Relaxed structures from a DFT study of these cases:
- bis(2,4-dimethylpentadienyl)ruthenium adsorbed on bare Mo(110)
- the reaction Ru(dmpd)2 → C14H21Ru* + H* (by C-H scission; Ru(dmpd)2 = bis(2,4-dimethylpentadienyl)ruthenium) on bare Mo(110)

They can include metastable forms and reference structures, such as a clean host or a free molecule. Learned potentials proposed many of the starting structures, and made any amorphous part.

A slab (C14H22Mo64Ru), relaxed in r2SCAN+rVV10 with the first 32 atoms held:
101
Lattice="10.8912 0 0 -3.6304 10.2683 0 0 0 30" pbc="T T F"
Mo 0.908 1.284 6
Mo 3.63 1.284 6
Mo 6.353 1.284 6
Mo 9.076 1.284 6
Mo 0 3.851 6
Mo 2.723 3.851 6
Mo 5.446 3.851 6
Mo 8.168 3.851 6
Mo -0.908 6.418 6
Mo 1.815 6.418 6
Mo 4.538 6.418 6
Mo 7.261 6.418 6
Mo -1.815 8.985 6
Mo 0.908 8.985 6
Mo 3.63 8.985 6
Mo 6.353 8.985 6
Mo 0 0 8.223
Mo 2.723 0 8.223
Mo 5.446 0 8.223
Mo 8.168 0 8.223
Mo -0.908 2.567 8.223
Mo 1.815 2.567 8.223
Mo 4.538 2.567 8.223
Mo 7.261 2.567 8.223
Mo -1.815 5.134 8.223
Mo 0.908 5.134 8.223
Mo 3.63 5.134 8.223
Mo 6.353 5.134 8.223
Mo -2.723 7.701 8.223
Mo 0 7.701 8.223
Mo 2.723 7.701 8.223
Mo 5.446 7.701 8.223
Mo 9.053 1.274 10.437
Mo 8.168 3.847 10.442
Mo 4.541 6.432 10.445
Mo -1.82 8.983 10.445
Mo 0.914 8.982 10.434
Mo 6.346 9.004 10.425
Mo 0.891 1.282 10.455
Mo 3.602 1.31 10.474
Mo 6.333 1.292 10.45
Mo 0.03 3.843 10.466
Mo 2.722 3.858 10.467
Mo 5.422 3.864 10.472
Mo -0.892 6.408 10.451
Mo 1.844 6.415 10.453
Mo 7.262 6.423 10.456
Mo 3.63 8.99 10.463
Mo 5.425 0.027 12.563
Mo 8.149 0.009 12.59
Mo 10.845 0.033 12.578
Mo 7.267 2.581 12.575
Mo 9.911 2.608 12.592
Mo 6.389 5.139 12.581
Mo 9.024 5.195 12.586
Mo -2.703 7.694 12.56
Mo -0.019 7.678 12.584
Mo 2.638 7.728 12.605
Mo 5.426 7.726 12.57
Mo -0.883 10.21 12.565
Mo 4.502 2.59 12.709
Mo 0.924 5.101 12.655
Mo 3.674 5.141 12.74
Mo 1.783 2.525 12.765
C 1.581 0.846 14.344
H -0.144 4.665 14.289
C 5.158 6.151 14.331
C 0.254 3.572 14.377
H -1.607 10.06 14.392
H -0.762 3.02 14.544
H 5.444 7.239 14.549
H 0.515 0.628 14.642
H 3.287 7.913 14.601
H 6.029 5.587 14.736
H 5.904 3.604 14.797
Ru 3.093 3.628 14.94
C 3.921 5.873 15.139
H 1.964 6.869 15.276
C 3.029 7.091 15.316
C 5.157 3.12 15.437
H 4.004 0.241 15.53
C 2.289 1.55 15.469
H 5.431 2.088 15.651
C 0.934 3.641 15.7
C 3.226 0.62 16.203
C 1.694 2.586 16.236
H 0.355 5.67 16.17
C 3.926 5.066 16.334
H 3.24 7.583 16.275
C 4.584 3.834 16.548
C 0.407 4.688 16.647
H -0.963 10.016 16.563
H -0.615 4.433 16.952
H 3.699 1.098 17.055
H 3.343 5.445 17.173
H 1.96 2.655 17.288
H 1.02 4.768 17.546
H 4.907 2.256 17.994
C 4.639 3.309 17.956
H 3.706 3.465 18.503
H 5.42 3.854 18.494

A slab (C14H22Mo64Ru), relaxed in r2SCAN+rVV10 with the first 32 atoms held:
101
Lattice="10.8912 0 0 -3.6304 10.2683 0 0 0 30" pbc="T T F"
Mo 0.908 1.284 6
Mo 3.63 1.284 6
Mo 6.353 1.284 6
Mo 9.076 1.284 6
Mo 0 3.851 6
Mo 2.723 3.851 6
Mo 5.446 3.851 6
Mo 8.168 3.851 6
Mo -0.908 6.418 6
Mo 1.815 6.418 6
Mo 4.538 6.418 6
Mo 7.261 6.418 6
Mo -1.815 8.985 6
Mo 0.908 8.985 6
Mo 3.63 8.985 6
Mo 6.353 8.985 6
Mo 0 0 8.223
Mo 2.723 0 8.223
Mo 5.446 0 8.223
Mo 8.168 0 8.223
Mo -0.908 2.567 8.223
Mo 1.815 2.567 8.223
Mo 4.538 2.567 8.223
Mo 7.261 2.567 8.223
Mo -1.815 5.134 8.223
Mo 0.908 5.134 8.223
Mo 3.63 5.134 8.223
Mo 6.353 5.134 8.223
Mo -2.723 7.701 8.223
Mo 0 7.701 8.223
Mo 2.723 7.701 8.223
Mo 5.446 7.701 8.223
Mo 0.894 1.264 10.449
Mo 9.054 1.276 10.415
Mo 0.012 3.846 10.441
Mo 8.16 3.849 10.448
Mo 4.549 6.432 10.442
Mo 7.279 6.442 10.413
Mo -1.806 8.973 10.441
Mo 6.366 8.996 10.443
Mo 3.601 1.293 10.481
Mo 6.34 1.292 10.459
Mo 2.717 3.834 10.478
Mo 5.422 3.854 10.469
Mo -0.89 6.411 10.464
Mo 1.841 6.42 10.456
Mo 0.906 8.985 10.466
Mo 3.643 8.988 10.457
Mo 7.195 10.235 12.55
Mo 8.142 0.003 12.579
Mo 7.294 2.527 12.615
Mo 9.956 2.549 12.588
Mo 6.389 5.136 12.565
Mo -1.832 5.194 12.55
Mo 5.454 7.64 12.597
Mo -2.704 7.702 12.598
Mo 0.044 7.682 12.598
Mo 2.708 7.726 12.638
Mo 1.855 10.251 12.581
Mo 2.778 0.059 12.679
Mo 1.717 2.557 12.698
Mo 4.607 2.682 12.704
Mo 0.945 5.129 12.684
Mo 3.58 5.174 12.744
H -2.344 9.329 13.638
H -0.18 4.565 14.212
H 3.55 0.861 14.269
C 0.282 3.487 14.342
C 2.588 1.549 14.371
C 6.184 3.692 14.354
C 4.092 6.708 14.361
H -0.737 2.918 14.52
H 6.629 4.752 14.48
H 5.12 7.14 14.594
H 3.414 7.6 14.56
H 7.071 3.064 14.665
Ru 3.043 3.688 14.825
C 5.167 3.568 15.449
C 3.731 5.754 15.486
C 0.901 3.643 15.686
C 2.351 1.585 15.77
H 5.662 1.508 15.872
H 1.958 6.877 15.997
C 4.463 4.667 16.062
H 0.14 5.636 16.08
H 3.832 0.101 16.295
C 5.527 2.45 16.409
C 1.644 2.653 16.36
C 2.849 6.478 16.488
C 0.189 4.654 16.553
H -1.463 9.922 16.614
C 2.876 0.489 16.651
H -0.848 4.32 16.695
H 6.48 2.679 16.901
H 3.396 7.33 16.908
H 4.268 4.527 17.125
H 4.768 2.312 17.177
H 2.539 5.828 17.304
H 1.697 2.735 17.444
H 0.647 4.758 17.536
H 2.973 0.801 17.692

A slab (C14H22Mo64Ru), relaxed in r2SCAN+rVV10 with the first 32 atoms held:
101
Lattice="10.8912 0 0 -3.6304 10.2683 0 0 0 30" pbc="T T F"
Mo 0.908 1.284 6
Mo 3.63 1.284 6
Mo 6.353 1.284 6
Mo 9.076 1.284 6
Mo 0 3.851 6
Mo 2.723 3.851 6
Mo 5.446 3.851 6
Mo 8.168 3.851 6
Mo -0.908 6.418 6
Mo 1.815 6.418 6
Mo 4.538 6.418 6
Mo 7.261 6.418 6
Mo -1.815 8.985 6
Mo 0.908 8.985 6
Mo 3.63 8.985 6
Mo 6.353 8.985 6
Mo 0 0 8.223
Mo 2.723 0 8.223
Mo 5.446 0 8.223
Mo 8.168 0 8.223
Mo -0.908 2.567 8.223
Mo 1.815 2.567 8.223
Mo 4.538 2.567 8.223
Mo 7.261 2.567 8.223
Mo -1.815 5.134 8.223
Mo 0.908 5.134 8.223
Mo 3.63 5.134 8.223
Mo 6.353 5.134 8.223
Mo -2.723 7.701 8.223
Mo 0 7.701 8.223
Mo 2.723 7.701 8.223
Mo 5.446 7.701 8.223
Mo 9.099 1.301 10.443
Mo 2.705 3.835 10.432
Mo 8.171 3.864 10.429
Mo -0.915 6.416 10.45
Mo 1.81 6.396 10.445
Mo 4.516 6.417 10.414
Mo 6.343 9.011 10.444
Mo 0.915 1.285 10.455
Mo 3.657 1.274 10.469
Mo 6.366 1.274 10.466
Mo -0.005 3.853 10.465
Mo 5.438 3.857 10.461
Mo 7.244 6.422 10.462
Mo -1.826 8.991 10.456
Mo 0.915 8.984 10.453
Mo 3.623 9.003 10.488
Mo 1.827 2.539 12.573
Mo -0.893 2.579 12.572
Mo 4.534 2.585 12.569
Mo 7.291 2.622 12.572
Mo -1.816 5.147 12.602
Mo 6.411 5.137 12.611
Mo 0.925 5.152 12.61
Mo -2.684 7.67 12.57
Mo -0.053 7.709 12.574
Mo 5.398 7.656 12.626
Mo 7.216 10.227 12.642
Mo -0.944 10.256 12.564
Mo 8.184 0.028 12.674
Mo 3.678 5.133 12.673
Mo 2.572 7.701 12.656
Mo 1.816 10.191 12.821
H 6.787 1.13 13.578
C 5.723 9.041 14.265
C 2.564 6.021 14.4
C 5.046 6.231 14.36
H 2.55 7.148 14.619
H 0.728 9.961 14.625
H 5.943 5.636 14.688
C 3.858 5.46 14.795
H 6.517 9.57 14.833
H 1.684 5.559 14.879
Ru 3.74 9.2 14.922
C 5.34 7.75 14.963
C 1.687 10.104 15.203
H 0.376 7.692 15.367
H 5.4 0.855 15.562
H 7.05 1.485 15.782
H 3.142 3.719 15.82
H 4.905 3.874 15.8
H 7.146 6.939 15.808
C 3.968 4.432 15.883
C 7.812 0.757 16.025
H 8.814 1.177 15.952
C 6.242 7.46 16.152
C 1.842 9.049 16.181
C 0.805 7.98 16.335
H 6.558 8.375 16.645
H 1.199 7.085 16.818
H 3.937 4.9 16.878
H 5.742 6.816 16.879
H -0.025 8.364 16.938
C 4.033 10.011 17.018
C 2.931 9.11 17.073
H 6.086 10.164 17.663
H 3.013 8.301 17.796
C 5.117 9.84 18.046
H 5.199 8.82 18.42
H 8.514 0.223 18.895

A slab (C14H22Mo64Ru), relaxed in r2SCAN+rVV10 with the first 32 atoms held:
101
Lattice="10.8912 0 0 -3.6304 10.2683 0 0 0 30" pbc="T T F"
Mo 0.908 1.284 6
Mo 3.63 1.284 6
Mo 6.353 1.284 6
Mo 9.076 1.284 6
Mo 0 3.851 6
Mo 2.723 3.851 6
Mo 5.446 3.851 6
Mo 8.168 3.851 6
Mo -0.908 6.418 6
Mo 1.815 6.418 6
Mo 4.538 6.418 6
Mo 7.261 6.418 6
Mo -1.815 8.985 6
Mo 0.908 8.985 6
Mo 3.63 8.985 6
Mo 6.353 8.985 6
Mo 0 0 8.223
Mo 2.723 0 8.223
Mo 5.446 0 8.223
Mo 8.168 0 8.223
Mo -0.908 2.567 8.223
Mo 1.815 2.567 8.223
Mo 4.538 2.567 8.223
Mo 7.261 2.567 8.223
Mo -1.815 5.134 8.223
Mo 0.908 5.134 8.223
Mo 3.63 5.134 8.223
Mo 6.353 5.134 8.223
Mo -2.723 7.701 8.223
Mo 0 7.701 8.223
Mo 2.723 7.701 8.223
Mo 5.446 7.701 8.223
Mo 3.621 1.27 10.428
Mo 9.08 1.284 10.449
Mo -0.017 3.854 10.434
Mo 5.442 3.883 10.432
Mo 3.63 8.981 10.448
Mo 0.909 1.277 10.457
Mo 6.341 1.294 10.461
Mo 8.173 3.849 10.451
Mo 2.731 3.855 10.47
Mo -0.905 6.415 10.454
Mo 1.827 6.406 10.461
Mo 4.542 6.411 10.461
Mo 7.269 6.415 10.468
Mo -1.814 8.974 10.453
Mo 0.905 8.986 10.45
Mo 6.354 8.978 10.468
Mo 2.776 0.014 12.618
Mo 8.184 0.005 12.6
Mo 1.743 2.539 12.553
Mo 7.292 2.542 12.58
Mo 9.975 2.576 12.587
Mo -1.787 5.133 12.592
Mo 6.376 5.125 12.572
Mo 0.938 5.169 12.63
Mo -2.708 7.713 12.602
Mo -0.003 7.742 12.582
Mo 2.741 7.74 12.556
Mo 5.455 7.686 12.591
Mo 1.881 10.243 12.58
Mo 7.244 10.249 12.58
Mo 4.554 2.558 12.679
Mo 3.6 5.108 12.753
C 3.088 1.793 14.338
C 2.136 5.179 14.637
H 3.012 0.757 14.742
H 2.09 2.302 14.655
C 4.489 3.894 14.702
C 4.374 2.417 14.786
H 1.331 4.337 14.777
H 5.484 4.186 15.056
H 1.731 6.095 15.065
C 3.515 4.944 15.156
H 5.083 6.427 15.329
H 5.296 0.611 15.512
H 0.499 0.569 15.711
C 5.24 1.676 15.766
H 6.261 2.068 15.755
H -0.509 2.699 15.94
C 4.18 6.111 15.865
H 3.519 6.976 15.926
Ru 2.166 3.546 16.239
C 0.878 0.582 16.739
C 0.155 3.011 16.746
H 1.816 0.025 16.77
H 4.845 1.765 16.787
H 4.486 5.836 16.879
C 1.024 1.993 17.236
H 0.146 0.045 17.35
H -0.28 3.764 17.39
C 1.938 4.771 17.928
C 2.167 2.307 18.041
H 2.501 5.701 17.962
H 0.905 4.902 18.23
H 2.833 1.474 18.254
C 2.677 3.603 18.333
H 4.591 4.557 18.562
H 4.624 2.81 18.858
C 4.03 3.717 18.974
H 3.913 3.91 20.046

A slab (C14H22Mo64Ru), relaxed in r2SCAN+rVV10 with the first 32 atoms held:
101
Lattice="10.8912 0 0 -3.6304 10.2683 0 0 0 30" pbc="T T F"
Mo 0.908 1.284 6
Mo 3.63 1.284 6
Mo 6.353 1.284 6
Mo 9.076 1.284 6
Mo 0 3.851 6
Mo 2.723 3.851 6
Mo 5.446 3.851 6
Mo 8.168 3.851 6
Mo -0.908 6.418 6
Mo 1.815 6.418 6
Mo 4.538 6.418 6
Mo 7.261 6.418 6
Mo -1.815 8.985 6
Mo 0.908 8.985 6
Mo 3.63 8.985 6
Mo 6.353 8.985 6
Mo 0 0 8.223
Mo 2.723 0 8.223
Mo 5.446 0 8.223
Mo 8.168 0 8.223
Mo -0.908 2.567 8.223
Mo 1.815 2.567 8.223
Mo 4.538 2.567 8.223
Mo 7.261 2.567 8.223
Mo -1.815 5.134 8.223
Mo 0.908 5.134 8.223
Mo 3.63 5.134 8.223
Mo 6.353 5.134 8.223
Mo -2.723 7.701 8.223
Mo 0 7.701 8.223
Mo 2.723 7.701 8.223
Mo 5.446 7.701 8.223
Mo 6.355 1.281 10.442
Mo 2.72 3.848 10.45
Mo -0.908 6.415 10.44
Mo 0.912 8.986 10.444
Mo 0.909 1.285 10.469
Mo 3.639 1.281 10.454
Mo 9.074 1.286 10.461
Mo -0.007 3.855 10.454
Mo 5.446 3.854 10.459
Mo 8.16 3.858 10.455
Mo 1.825 6.412 10.452
Mo 4.542 6.425 10.451
Mo 7.249 6.419 10.459
Mo -1.819 8.981 10.455
Mo 3.636 8.985 10.451
Mo 6.359 8.989 10.451
Mo 0.007 0.022 12.587
Mo 8.156 0.015 12.57
Mo 4.553 2.515 12.571
Mo 1.812 2.557 12.573
Mo 7.255 2.566 12.587
Mo 9.98 2.573 12.598
Mo -1.795 5.144 12.582
Mo 3.661 5.097 12.639
Mo 6.357 5.12 12.644
Mo 0.887 5.157 12.595
Mo -2.704 7.717 12.571
Mo -0.04 7.727 12.574
Mo 2.657 7.682 12.591
Mo 5.465 7.717 12.636
Mo 1.818 10.247 12.6
Mo -0.903 10.259 12.598
C 2.596 6.025 14.451
H 4.399 8.025 14.464
H 2.688 7.12 14.697
H 1.584 5.726 14.783
C 3.59 5.06 14.985
H 7.979 6.339 14.968
H 2.079 3.511 15.135
C 5.032 5.232 15.091
C 5.824 6.434 15.235
C 5.222 7.747 15.178
H 3.736 2.924 15.348
H 5.549 4.317 15.373
H 5.829 8.591 15.484
C 3.059 3.759 15.559
C 7.229 6.304 15.773
H 7.372 5.36 16.302
H 7.447 7.132 16.448
H 0.7 7.391 16.425
H 2.946 3.827 16.646
Ru 4.097 6.681 16.641
H 2.421 8.929 16.839
H 0.7 5.752 17.109
C 0.904 6.804 17.324
C 2.966 8.27 17.513
C 2.309 7.037 17.811
H 0.193 7.136 18.087
H 6.303 6.732 18.323
H 3.55 8.804 18.251
H 5.935 4.337 18.42
C 2.991 5.933 18.414
C 5.241 6.96 18.381
H 2.417 5.013 18.499
C 4.393 5.817 18.6
H 4.318 3.65 18.652
C 4.979 4.473 18.929
H 5.045 7.895 18.895
H 5.175 4.403 20.003

A slab (C14H22Mo64Ru), relaxed in r2SCAN+rVV10 with the first 32 atoms held:
101
Lattice="10.8912 0 0 -3.6304 10.2683 0 0 0 30" pbc="T T F"
Mo 0.908 1.284 6
Mo 3.63 1.284 6
Mo 6.353 1.284 6
Mo 9.076 1.284 6
Mo 0 3.851 6
Mo 2.723 3.851 6
Mo 5.446 3.851 6
Mo 8.168 3.851 6
Mo -0.908 6.418 6
Mo 1.815 6.418 6
Mo 4.538 6.418 6
Mo 7.261 6.418 6
Mo -1.815 8.985 6
Mo 0.908 8.985 6
Mo 3.63 8.985 6
Mo 6.353 8.985 6
Mo 0 0 8.223
Mo 2.723 0 8.223
Mo 5.446 0 8.223
Mo 8.168 0 8.223
Mo -0.908 2.567 8.223
Mo 1.815 2.567 8.223
Mo 4.538 2.567 8.223
Mo 7.261 2.567 8.223
Mo -1.815 5.134 8.223
Mo 0.908 5.134 8.223
Mo 3.63 5.134 8.223
Mo 6.353 5.134 8.223
Mo -2.723 7.701 8.223
Mo 0 7.701 8.223
Mo 2.723 7.701 8.223
Mo 5.446 7.701 8.223
Mo 0.908 1.284 10.417
Mo 6.354 1.283 10.449
Mo 0 3.846 10.449
Mo 2.714 3.835 10.439
Mo -0.907 6.417 10.432
Mo -1.815 8.989 10.449
Mo 6.361 9 10.438
Mo 3.627 1.28 10.456
Mo 9.08 1.287 10.456
Mo 5.427 3.865 10.472
Mo 8.15 3.868 10.451
Mo 1.841 6.404 10.471
Mo 4.538 6.417 10.471
Mo 7.235 6.431 10.471
Mo 0.926 8.968 10.45
Mo 3.65 8.97 10.472
Mo 8.11 0.035 12.612
Mo 10.877 0.007 12.569
Mo 4.595 2.532 12.608
Mo 1.83 2.562 12.571
Mo 7.257 2.579 12.565
Mo 9.952 2.568 12.576
Mo -1.798 5.131 12.569
Mo 0.848 5.154 12.573
Mo -2.661 7.68 12.574
Mo -0.018 7.706 12.568
Mo -0.875 10.267 12.575
Mo 1.82 10.256 12.565
Mo 3.601 5.078 12.679
Mo 6.338 5.186 12.742
Mo 2.737 7.649 12.741
Mo 5.478 7.761 12.681
C 2.085 4.209 14.291
C 6.996 8.632 14.288
H 1.738 3.142 14.521
H 7.369 5.76 14.476
H 1.702 7.075 14.477
H 7.346 9.7 14.515
H 1.207 4.821 14.647
H 7.871 8.018 14.646
H 4.849 2.96 14.77
H 4.21 9.871 14.767
Ru 4.533 6.417 15.005
C 6.5 5.386 15.114
C 2.569 7.453 15.113
C 3.256 4.446 15.199
C 5.821 8.402 15.19
H 6.575 4.316 15.302
H 2.495 8.525 15.295
H 9.316 0.281 15.501
H 3.387 2.304 15.547
C 4.04 3.18 15.5
C 5.037 9.67 15.483
C 3.196 5.347 16.32
C 6.247 6.131 16.319
C 2.821 6.715 16.323
C 5.87 7.499 16.309
H 4.578 3.263 16.447
H 4.519 9.602 16.442
H 3.581 4.974 17.268
H 5.48 7.874 17.253
H 6.05 4.376 17.562
C 6.314 5.43 17.648
C 2.759 7.427 17.645
H 3.033 8.478 17.55
H 7.343 5.472 18.018
H 1.729 7.398 18.014
H 5.674 5.9 18.396
H 3.394 6.958 18.399

A slab (C14H22Mo64Ru), relaxed in r2SCAN+rVV10 with the first 32 atoms held:
101
Lattice="10.8912 0 0 -3.6304 10.2683 0 0 0 30" pbc="T T F"
Mo 0.908 1.284 6
Mo 3.63 1.284 6
Mo 6.353 1.284 6
Mo 9.076 1.284 6
Mo 0 3.851 6
Mo 2.723 3.851 6
Mo 5.446 3.851 6
Mo 8.168 3.851 6
Mo -0.908 6.418 6
Mo 1.815 6.418 6
Mo 4.538 6.418 6
Mo 7.261 6.418 6
Mo -1.815 8.985 6
Mo 0.908 8.985 6
Mo 3.63 8.985 6
Mo 6.353 8.985 6
Mo 0 0 8.223
Mo 2.723 0 8.223
Mo 5.446 0 8.223
Mo 8.168 0 8.223
Mo -0.908 2.567 8.223
Mo 1.815 2.567 8.223
Mo 4.538 2.567 8.223
Mo 7.261 2.567 8.223
Mo -1.815 5.134 8.223
Mo 0.908 5.134 8.223
Mo 3.63 5.134 8.223
Mo 6.353 5.134 8.223
Mo -2.723 7.701 8.223
Mo 0 7.701 8.223
Mo 2.723 7.701 8.223
Mo 5.446 7.701 8.223
Mo 0.884 1.281 10.447
Mo 9.075 1.256 10.441
Mo 8.181 3.839 10.446
Mo 4.54 6.431 10.435
Mo 7.249 6.42 10.435
Mo -1.818 8.98 10.444
Mo 0.909 8.979 10.441
Mo 6.353 8.978 10.403
Mo 3.618 1.292 10.466
Mo 6.341 1.302 10.452
Mo 0.021 3.838 10.5
Mo 2.73 3.85 10.49
Mo 5.424 3.867 10.465
Mo -0.885 6.402 10.452
Mo 1.844 6.409 10.459
Mo 3.636 8.989 10.469
Mo 5.424 0.041 12.589
Mo 7.256 2.587 12.583
Mo 6.38 5.125 12.581
Mo 8.997 5.219 12.599
Mo -2.685 7.713 12.58
Mo 0.013 7.686 12.577
Mo 2.667 7.725 12.604
Mo 5.445 7.718 12.573
Mo -3.602 10.235 12.563
Mo -0.842 10.221 12.581
Mo 4.548 10.264 12.584
Mo 1.805 2.43 12.696
Mo 4.499 2.629 12.729
Mo 9.94 2.607 12.712
Mo 0.885 5.113 12.719
Mo 3.657 5.214 12.685
H 6.88 0.887 13.707
C -0.618 4.288 14.123
C 0.322 1.539 14.261
C 5.174 6.084 14.334
H 0.197 0.436 14.525
H 5.54 3.224 14.54
H -1.567 4.88 14.456
H -0.686 1.977 14.578
H 5.489 7.152 14.577
H 3.36 7.911 14.626
Ru 2.76 3.82 14.717
H 6.013 5.478 14.753
C 3.897 5.831 15.11
C 1.331 2.092 15.224
C 4.651 2.864 15.152
H 4.716 1.79 15.339
C 0.251 4.401 15.277
H 2.602 0.349 15.447
H 2.031 6.953 15.388
C 3.106 7.106 15.357
H -0.215 6.485 15.651
C 1.03 3.351 15.856
C 1.982 1.015 16.061
C -0.034 5.562 16.206
C 4.294 3.614 16.332
C 3.846 4.95 16.251
H 3.417 7.574 16.302
H 1.218 0.39 16.538
H 2.611 1.437 16.839
H -0.942 5.348 16.782
H 1.271 3.46 16.912
H 0.782 5.724 16.913
H 3.363 5.34 17.149
H 4.428 1.887 17.626
C 4.315 2.968 17.691
H 3.421 3.202 18.276
H 5.175 3.348 18.251

A slab (C14H22Mo64Ru), relaxed in r2SCAN+rVV10 with the first 32 atoms held:
101
Lattice="10.8912 0 0 -3.6304 10.2683 0 0 0 30" pbc="T T F"
Mo 0.908 1.284 6
Mo 3.63 1.284 6
Mo 6.353 1.284 6
Mo 9.076 1.284 6
Mo 0 3.851 6
Mo 2.723 3.851 6
Mo 5.446 3.851 6
Mo 8.168 3.851 6
Mo -0.908 6.418 6
Mo 1.815 6.418 6
Mo 4.538 6.418 6
Mo 7.261 6.418 6
Mo -1.815 8.985 6
Mo 0.908 8.985 6
Mo 3.63 8.985 6
Mo 6.353 8.985 6
Mo 0 0 8.223
Mo 2.723 0 8.223
Mo 5.446 0 8.223
Mo 8.168 0 8.223
Mo -0.908 2.567 8.223
Mo 1.815 2.567 8.223
Mo 4.538 2.567 8.223
Mo 7.261 2.567 8.223
Mo -1.815 5.134 8.223
Mo 0.908 5.134 8.223
Mo 3.63 5.134 8.223
Mo 6.353 5.134 8.223
Mo -2.723 7.701 8.223
Mo 0 7.701 8.223
Mo 2.723 7.701 8.223
Mo 5.446 7.701 8.223
Mo 0.899 1.269 10.432
Mo 9.061 1.254 10.424
Mo 8.185 3.843 10.446
Mo 4.544 6.441 10.441
Mo 7.262 6.421 10.447
Mo 6.344 8.994 10.411
Mo 3.616 1.3 10.464
Mo 6.335 1.296 10.452
Mo 0.024 3.849 10.47
Mo 2.736 3.873 10.452
Mo 5.428 3.868 10.464
Mo -0.883 6.4 10.464
Mo 1.84 6.408 10.477
Mo -1.824 8.984 10.457
Mo 0.902 8.985 10.461
Mo 3.623 8.985 10.468
Mo 7.254 2.58 12.547
Mo 5.423 0.025 12.572
Mo 8.159 0.002 12.578
Mo 10.867 0.05 12.574
Mo 1.85 2.51 12.627
Mo 9.964 2.579 12.576
Mo 6.407 5.125 12.572
Mo 9.045 5.183 12.618
Mo -2.689 7.698 12.569
Mo -0.013 7.684 12.588
Mo 2.626 7.735 12.639
Mo 5.445 7.717 12.561
Mo -0.887 10.254 12.637
Mo 3.657 5.188 12.681
Mo 4.542 2.61 12.752
Mo 0.891 5.008 12.784
C 1.342 1.079 14.309
C -0.668 4.109 14.322
C 5.174 6.096 14.291
H 2.035 0.186 14.509
H 0.32 0.606 14.536
H -1.064 3.041 14.498
H 5.615 3.29 14.535
H 5.5 7.165 14.536
H 3.449 7.944 14.602
H -1.543 4.736 14.669
H 6.016 5.486 14.705
Ru 2.807 3.781 14.81
C 3.91 5.855 15.085
C 4.756 2.924 15.178
H 2.031 6.992 15.216
C 0.443 4.314 15.289
C 3.109 7.128 15.291
H 4.871 1.861 15.396
C 1.685 1.978 15.481
H -0.058 6.396 15.634
C 1.113 3.216 15.942
C 0.204 5.502 16.205
H 3.196 0.646 16.293
C 3.905 5.008 16.252
H 3.322 7.578 16.27
C 4.414 3.696 16.352
C 2.262 1.126 16.6
H 1.558 0.32 16.836
H 1.075 5.721 16.822
H -0.641 5.283 16.871
H 1.286 3.396 17.004
H 3.46 5.416 17.16
H 2.439 1.695 17.509
H 4.603 2.015 17.697
C 4.556 3.101 17.725
H 5.498 3.455 18.156
H 3.754 3.412 18.398
